Relaxed surfaces of CoRuP2 (P21)

Miller indices refer to the conventional cell with roughly a = 6.2 Å, b = 5.8 Å, c = 6.2 Å, beta = 114.9°. A slab's termination, or an adsorbate's site, needn't be the most stable one. Unless it was free, the lattice is the bulk crystal's, which may come from another functional.

A (111) slab (16 Co, 32 P and 16 Ru atoms), relaxed in r2SCAN with the first 25 atoms held:
64
Lattice="8.438 0 0 2.0203 8.231 0 0 0 25.1" pbc="T T F"
Co 8.918 2.097 10.933
Ru 9.895 6.257 10.943
Co 4.756 2.062 10.974
Ru 5.794 6.129 10.968
Co 7.012 3.76 11.098
Ru 2.722 3.802 11.169
Ru 3.769 7.991 11.298
Co 8.001 8.099 11.307
P 3.947 0.17 12.034
P 6.872 1.763 11.963
P 8.997 4.227 12.016
P 3.645 5.783 12.126
P 0.884 1.138 13.009
P 3.913 2.654 12.974
P 6.124 5.325 13.076
P 9.136 6.828 13.053
Ru 1.859 3.061 13.85
Ru 5.96 3.189 13.825
Co 7.003 7.259 13.815
Co 2.841 7.225 13.856
Co 3.077 0.692 13.98
Ru 7.225 0.734 14.051
Ru 8.272 4.923 14.18
Co 4.066 5.031 14.189
P 4.957 6.926 14.845
P 1.485 0.598 7.381
P 3.606 3.377 7.415
P 6.701 4.791 7.421
P 8.93 7.39 7.446
Ru 7.891 1.147 8.281
Ru 3.56 1.189 8.26
Co 4.537 5.27 8.336
Co 8.859 5.262 8.349
Ru 6.796 6.863 8.357
Ru 5.719 2.949 8.483
Co 2.528 7.002 8.471
Co 1.635 2.939 8.588
P 2.477 4.887 8.998
P 4.619 7.385 9.023
P 5.687 0.685 9.14
P 7.967 3.343 9.058
P 7.844 5.798 10.149
P 8.09 0.161 10.237
P 2.609 1.69 10.215
P 4.866 4.18 10.197
P 2.028 5.318 14.828
P 5.07 1.083 14.907
P 8.114 2.729 14.901
P 2.059 2.203 16.042
P 5.146 3.641 15.995
P 7.371 6.198 16.048
P 1.932 7.781 15.974
Co 2.946 4.182 16.499
Co 7.352 4.012 16.592
Ru 4.064 8.212 16.62
Ru 6.258 0.015 16.68
Co 9.466 5.756 16.652
Co 8.419 1.765 16.756
Ru 5.205 5.751 16.766
Ru 4.176 1.758 16.869
P 0.938 3.685 17.574
P 3.025 6.209 17.592
P 6.411 2.226 17.655
P 6.145 7.765 17.742

A (11-1) slab (12 Co, 24 P and 12 Ru atoms), relaxed in r2SCAN with the first 20 atoms held:
48
Lattice="6.6565 0 0 -3.2809 7.7741 0 0 0 25.2693" pbc="T T F"
P 2.476 2.745 10.178
P -0.748 2.809 10.323
P 0.894 0.811 11.078
P 4.138 0.787 11.123
Co 0.966 3.074 11.735
P 0.899 5.254 11.7
P 4.124 5.405 11.749
Ru -0.722 6.956 11.833
Ru 4.098 3.046 11.859
Co 2.41 6.836 11.874
Ru 0.807 0.952 13.342
Co 4.172 0.87 13.427
Co 2.485 4.799 13.381
P 2.519 2.498 13.525
Ru -0.807 4.723 13.471
P -0.894 2.456 13.554
P 2.476 7.016 14.046
P -0.748 7.08 14.191
P 0.894 5.082 14.946
P 4.138 5.058 14.991
P 4.166 4.194 7.258
P 0.911 4.346 7.385
P 0.892 0.9 7.84
P 4.129 1.159 7.81
Ru -0.603 2.716 7.981
Co 2.345 2.664 8.029
Co -2.426 6.545 8.135
Ru 0.853 6.572 8.06
Co 2.518 0.576 9.522
Ru 4.232 4.368 9.496
P 2.509 5.982 9.548
P -0.777 6.072 9.532
Ru 5.834 0.498 9.626
Co 0.871 4.379 9.618
P 4.158 1.727 15.647
Co -0.945 3.316 15.647
Co 0.954 7.287 15.617
P 0.773 1.864 15.718
Ru 2.551 3.548 15.684
Ru -2.555 7.299 15.741
Co 5.742 1.26 17.078
Ru 2.522 1.291 17.182
Co 4.378 5.043 17.226
Ru 0.652 5.094 17.21
P -0.823 6.826 17.385
P 2.455 6.802 17.423
P -0.891 3.389 17.818
P 2.62 3.651 17.965

A (11-2) slab (16 Co, 32 P and 16 Ru atoms), relaxed in r2SCAN with the first 24 atoms held:
64
Lattice="8.438 0 0 -1.3469 8.7005 0 0 0 25.3507" pbc="T T F"
Ru 7.875 2.111 10.766
Ru 3.773 2.15 10.89
P 1.624 3.34 11.104
P 0.012 6.163 11.24
P 5.828 1.325 11.392
P 4.104 4.335 11.452
Co 2.046 5.474 11.62
Ru 6.252 5.477 11.729
Co 1.048 8.06 12.174
Co 5.324 8.105 12.204
P 0.349 0.421 12.39
P 6.977 3.405 12.663
P 3.181 7.351 12.688
P 2.799 1.53 12.895
Co 4.992 2.544 13.229
Ru 0.702 2.611 13.18
Ru 3.94 5.318 13.492
Ru -0.162 5.357 13.616
P 6.127 6.547 13.83
P 5.862 0.669 13.966
P 1.893 4.532 14.119
P 0.168 7.542 14.179
Co 6.549 8.681 14.347
Ru 2.316 8.684 14.455
P 4.965 5.608 7.318
P 0.91 4.013 7.509
Ru 7.174 4.937 7.834
Co 3.024 4.628 7.914
Ru 2.079 7.44 8.203
Ru 6.143 7.516 8.172
P 5.461 0.044 8.311
P -0.132 6.788 8.526
P 3.999 2.859 8.583
P 8 1.123 8.671
Ru 1.735 2.371 8.97
Co 5.914 2.056 9.067
Co 4.976 4.848 9.5
Co 0.854 4.982 9.507
P 2.92 5.9 9.65
P 2.463 0.197 9.751
P 7.06 4.091 9.893
P 5.354 7.036 10.196
Co -0.864 8.037 10.459
Ru 3.275 8.104 10.495
Co 6.87 2.515 14.888
Co 2.767 2.61 14.929
P 4.903 3.644 15.093
P 3.036 6.646 15.433
P 0.625 1.829 15.503
P 7.335 4.814 15.661
Co 1.039 5.686 15.89
Ru 5.179 5.857 15.859
Ru 5.71 0.071 16.219
Ru 0.081 8.377 16.284
P 3.516 1.062 16.579
P 2.02 3.911 16.746
P 6.342 7.906 16.732
P 6.088 2.21 17.011
Ru -0.26 3.277 17.025
Co 4.126 3.347 17.044
Co 3.01 5.741 17.427
Co 7.311 6.14 17.412
P 0.981 6.709 17.819
P 5.117 5.154 18.066

A (010) slab (16 Co, 32 P and 16 Ru atoms), relaxed in r2SCAN with the first 28 atoms held:
64
Lattice="6.6565 0 0 0.0946 10.4368 0 0 0 25.9446" pbc="T T F"
Co 0.891 3.882 10.882
Ru 4.182 4 10.886
Co 4.266 9.101 10.882
Ru 0.902 9.219 10.886
Ru 4.098 1.288 11.442
Co 0.966 1.398 11.38
Ru 0.817 6.506 11.442
Co 4.341 6.617 11.38
P 2.481 4.853 12.143
P 5.857 10.071 12.143
P 5.894 4.902 12.155
P 2.613 10.121 12.155
P 0.899 2.887 12.972
P 4.275 8.105 12.972
P 4.124 2.952 13.117
P 0.843 8.171 13.117
Ru 5.85 1.218 13.767
Co 2.485 1.336 13.763
Ru 2.569 6.436 13.767
Co 5.86 6.554 13.763
Co 2.41 3.82 14.262
Ru 5.934 3.931 14.324
Co 5.786 9.038 14.262
Ru 2.654 9.149 14.324
P 4.138 0.316 15.036
P 0.894 0.366 15.024
P 0.857 5.534 15.036
P 4.27 5.584 15.024
P 4.103 2.739 7.125
P 4.287 7.477 7.489
P 0.784 8.236 7.649
Ru 5.689 1.162 8.104
Co 2.783 1.314 8.251
Ru 2.256 6.467 8.293
Co 6.124 6.474 8.425
Ru 5.571 3.825 8.538
Co 2.841 3.837 8.562
P 0.909 4.707 8.649
Co 5.595 8.902 8.577
Ru 2.729 9.077 8.584
P 0.958 0.33 9.039
P 4.207 5.548 9.163
P 4.196 0.181 9.311
P 5.904 2.207 10.149
P 2.486 2.347 10.09
P 5.855 7.594 10.223
P 2.61 7.509 10.284
P 2.494 2.411 15.863
P 5.908 7.587 15.891
P 5.834 2.266 16.055
P 2.721 7.61 16.164
Co 0.858 3.859 16.459
Co 4.413 9.108 16.548
Ru 4.246 4.001 16.683
Ru 0.745 9.259 16.662
Co 4.437 6.56 16.959
Ru 3.912 1.176 17.138
Co 0.972 1.431 17.101
Ru 0.872 6.427 17.118
P 5.916 0.181 17.844
P 2.695 9.834 17.779
P 2.42 4.726 17.872
P 6.013 4.753 17.932
P 0.948 3.164 18.569
